Relaxed structures: Pnnm FeAs2(010) on Pnma LaYO3(110)

4 cells of FeAs2(010) on 1 of LaYO3(110), with [001] along [001]; the film is strained by +2.5% and −0.4% in the plane and +0.1% along its normal. The learned potential PET-MAD placed the film on the substrate, for up to three pairs of terminations. DFT then relaxed up to 6 Å on each side of the interface, with the rest of the substrate held and the rest of the film rigid, and the same atoms of each slab alone.

The interface (64 As, 32 Fe, 16 La, 48 O and 16 Y atoms), relaxed in r2SCAN+rVV10:
176
Lattice="5.8676 0 0 0 10.437 0 0 0 57.6" pbc="T T F"
La 0.001 0.406 7.11
O 0.98 8.805 7.432
O 3.73 0.076 7.516
O 5.114 2.582 7.795
Y 3.115 2.029 8.487
Y 0.057 7.206 8.525
O 1.216 0.8 9.037
La 2.731 9.196 9.268
O 2.197 3.803 9.376
O 4.95 5.612 9.687
O 1.75 7.033 9.749
La 0.004 3.44 9.841
O 5.052 8.65 9.857
O 4.035 1.315 10.274
Y 2.986 5.399 10.739
Y 5.862 0.146 10.904
O 1.8 9.455 11.46
O 0.74 2.078 11.812
La 0.102 7.219 11.866
O 4.045 3.841 12.033
O 1.202 5.166 12.168
La 3.013 1.761 12.355
O 3.699 6.891 12.377
O 4.741 10.002 12.694
Y 0 3.62 13.31
Y 2.934 8.839 13.31
O 1.126 7.676 13.927
O 2.17 0.339 14.249
La 2.841 5.522 14.299
O 4.741 2.061 14.481
O 1.808 3.412 14.61
O 5.104 5.134 14.841
La 5.774 10.388 14.791
O 4.06 8.234 15.163
Y 2.934 1.853 15.78
Y 0 7.071 15.78
O 1.808 5.908 16.397
O 0.764 9.008 16.719
La 0.093 3.754 16.769
O 4.06 0.294 16.951
O 1.126 1.644 17.079
O 3.697 3.366 17.311
La 3.027 8.621 17.261
O 4.741 6.466 17.633
Y 0 0.085 18.25
Y 2.934 5.303 18.25
O 1.126 4.141 18.867
La 2.841 1.986 19.239
O 2.17 7.24 19.189
O 4.741 8.963 19.42
O 1.808 10.313 19.549
La 5.774 6.853 19.73
O 5.104 1.599 19.781
O 4.06 4.698 20.103
Y 0 3.536 20.72
Y 2.934 8.754 20.72
O 1.797 2.392 21.348
La 0.075 0.201 21.741
O 0.795 5.456 21.675
O 4.16 7.194 21.811
O 1.158 8.573 22.054
La 3.065 5.169 22.2
O 3.653 10.309 22.197
O 4.786 2.872 22.579
Y 2.95 1.798 23.109
Y 0.041 6.96 23.27
O 1.162 0.641 23.894
La 2.835 8.972 24.137
O 4.718 5.331 24.224
O 2.069 6.72 24.215
O 2.28 3.576 24.523
O 5.029 8.585 24.464
La 5.764 3.209 24.737
O 4.084 1.072 24.909
Y 3.066 5.409 25.607
Y 5.791 10.282 25.611
O 1.906 9.506 26.418
La 2.736 1.872 26.638
O 4.361 3.818 26.641
O 0.484 1.71 26.68
As 1.625 4.533 28.002
As 4.588 9.624 28.122
As 1.763 9.668 28.246
As 4.588 4.47 28.339
Fe 0.243 0.863 28.831
Fe 0.251 6.046 28.991
Fe 3.102 6.039 28.97
Fe 3.206 0.838 29.061
As 1.702 2.515 29.727
As 4.62 7.726 29.716
As 4.665 2.462 29.782
As 1.702 7.671 29.756
As 0.225 10.367 31.03
As 3.162 5.147 31.096
As 0.236 5.155 31.105
As 3.173 10.387 31.158
Fe 1.693 8.713 31.847
Fe 1.701 3.477 31.864
Fe 4.654 3.478 31.875
Fe 4.638 8.694 31.868
As 0.244 1.809 32.682
As 3.172 1.843 32.734
As 3.169 7.046 32.703
As 0.235 7.054 32.707
As 1.709 4.416 34.029
As 4.643 4.416 34.029
As 1.709 9.634 34.029
As 4.643 9.634 34.029
Fe 0.239 0.87 34.847
Fe 3.173 0.87 34.847
Fe 0.239 6.089 34.847
Fe 3.173 6.089 34.847
As 1.708 2.547 35.665
As 4.642 2.547 35.665
As 1.708 7.766 35.665
As 4.642 7.766 35.665
As 0.239 5.155 37.005
As 3.172 5.155 37.005
As 0.239 10.373 37.005
As 3.172 10.373 37.005
Fe 1.708 3.483 37.824
Fe 4.642 3.483 37.824
Fe 1.708 8.701 37.824
Fe 4.642 8.701 37.824
As 0.24 1.805 38.642
As 3.174 1.805 38.642
As 0.24 7.024 38.642
As 3.174 7.024 38.642
As 1.709 4.416 39.983
As 4.643 4.416 39.983
As 1.709 9.634 39.983
As 4.643 9.634 39.983
Fe 0.239 0.87 40.802
Fe 3.173 0.87 40.802
Fe 0.239 6.089 40.802
Fe 3.173 6.089 40.802
As 1.708 2.547 41.619
As 4.642 2.547 41.619
As 1.708 7.766 41.619
As 4.642 7.766 41.619
As 0.239 5.155 42.96
As 3.172 5.155 42.96
As 0.239 10.373 42.96
As 3.172 10.373 42.96
Fe 1.708 3.483 43.779
Fe 4.642 3.483 43.779
Fe 1.708 8.701 43.779
Fe 4.642 8.701 43.779
As 0.24 1.805 44.597
As 3.174 1.805 44.597
As 0.24 7.024 44.597
As 3.174 7.024 44.597
As 1.709 4.433 45.916
As 4.643 4.433 45.916
As 1.709 9.652 45.916
As 4.643 9.652 45.916
Fe 0.239 0.869 46.733
Fe 3.173 0.869 46.733
Fe 0.239 6.088 46.733
Fe 3.173 6.088 46.733
As 1.707 2.541 47.521
As 4.641 2.541 47.521
As 1.707 7.759 47.521
As 4.641 7.759 47.521
As 0.241 5.129 48.901
As 3.174 5.129 48.901
As 0.241 10.348 48.901
As 3.174 10.348 48.901
Fe 1.71 3.417 49.592
Fe 4.643 3.417 49.592
Fe 1.71 8.636 49.592
Fe 4.643 8.636 49.592
As 0.236 1.825 50.532
As 3.17 1.825 50.532
As 0.236 7.043 50.532
As 3.17 7.043 50.532

The strained slab of Pnnm FeAs2(010) alone (64 As and 32 Fe atoms), relaxed in r2SCAN+rVV10:
96
Lattice="5.8676 0 0 0 10.437 0 0 0 35.84" pbc="T T F"
As 1.722 4.482 6.629
As 4.655 4.482 6.629
As 1.72 9.701 6.629
As 4.654 9.701 6.63
Fe 0.253 0.842 7.631
Fe 3.187 0.842 7.631
Fe 0.255 6.061 7.631
Fe 3.188 6.061 7.631
As 1.72 2.584 8.283
As 4.654 2.584 8.283
As 1.721 7.802 8.283
As 4.655 7.802 8.283
As 0.254 5.17 9.686
As 3.188 5.17 9.686
As 0.253 10.389 9.686
As 3.187 10.389 9.686
Fe 1.721 3.505 10.48
Fe 4.655 3.505 10.48
Fe 1.72 8.723 10.48
Fe 4.654 8.723 10.48
As 0.254 1.844 11.299
As 3.188 1.844 11.299
As 0.253 7.062 11.299
As 3.187 7.062 11.299
As 1.722 4.436 12.636
As 4.656 4.436 12.636
As 1.722 9.654 12.636
As 4.656 9.654 12.636
Fe 0.252 0.89 13.455
Fe 3.186 0.89 13.455
Fe 0.252 6.109 13.455
Fe 3.186 6.109 13.455
As 1.721 2.567 14.272
As 4.655 2.567 14.272
As 1.721 7.786 14.272
As 4.655 7.786 14.272
As 0.252 5.175 15.613
As 3.185 5.175 15.613
As 0.252 10.393 15.613
As 3.185 10.393 15.613
Fe 1.721 3.502 16.431
Fe 4.655 3.502 16.431
Fe 1.721 8.721 16.431
Fe 4.655 8.721 16.431
As 0.253 1.825 17.25
As 3.187 1.825 17.25
As 0.253 7.043 17.25
As 3.187 7.043 17.25
As 1.722 4.436 18.591
As 4.656 4.436 18.591
As 1.722 9.654 18.591
As 4.656 9.654 18.591
Fe 0.252 0.89 19.41
Fe 3.186 0.89 19.41
Fe 0.252 6.109 19.41
Fe 3.186 6.109 19.41
As 1.721 2.567 20.227
As 4.655 2.567 20.227
As 1.721 7.786 20.227
As 4.655 7.786 20.227
As 0.252 5.175 21.567
As 3.185 5.175 21.567
As 0.252 10.393 21.567
As 3.185 10.393 21.567
Fe 1.721 3.502 22.386
Fe 4.655 3.502 22.386
Fe 1.721 8.721 22.386
Fe 4.655 8.721 22.386
As 0.253 1.825 23.205
As 3.187 1.825 23.205
As 0.253 7.043 23.205
As 3.187 7.043 23.205
As 1.722 4.453 24.523
As 4.656 4.453 24.523
As 1.722 9.672 24.523
As 4.656 9.672 24.523
Fe 0.252 0.889 25.34
Fe 3.186 0.889 25.34
Fe 0.252 6.108 25.34
Fe 3.186 6.108 25.34
As 1.72 2.561 26.129
As 4.654 2.561 26.129
As 1.72 7.779 26.129
As 4.654 7.779 26.129
As 0.254 5.149 27.508
As 3.187 5.149 27.508
As 0.254 10.367 27.508
As 3.187 10.367 27.508
Fe 1.723 3.437 28.2
Fe 4.656 3.437 28.2
Fe 1.723 8.655 28.2
Fe 4.656 8.655 28.2
As 0.249 1.845 29.14
As 3.183 1.845 29.14
As 0.249 7.063 29.14
As 3.183 7.063 29.14
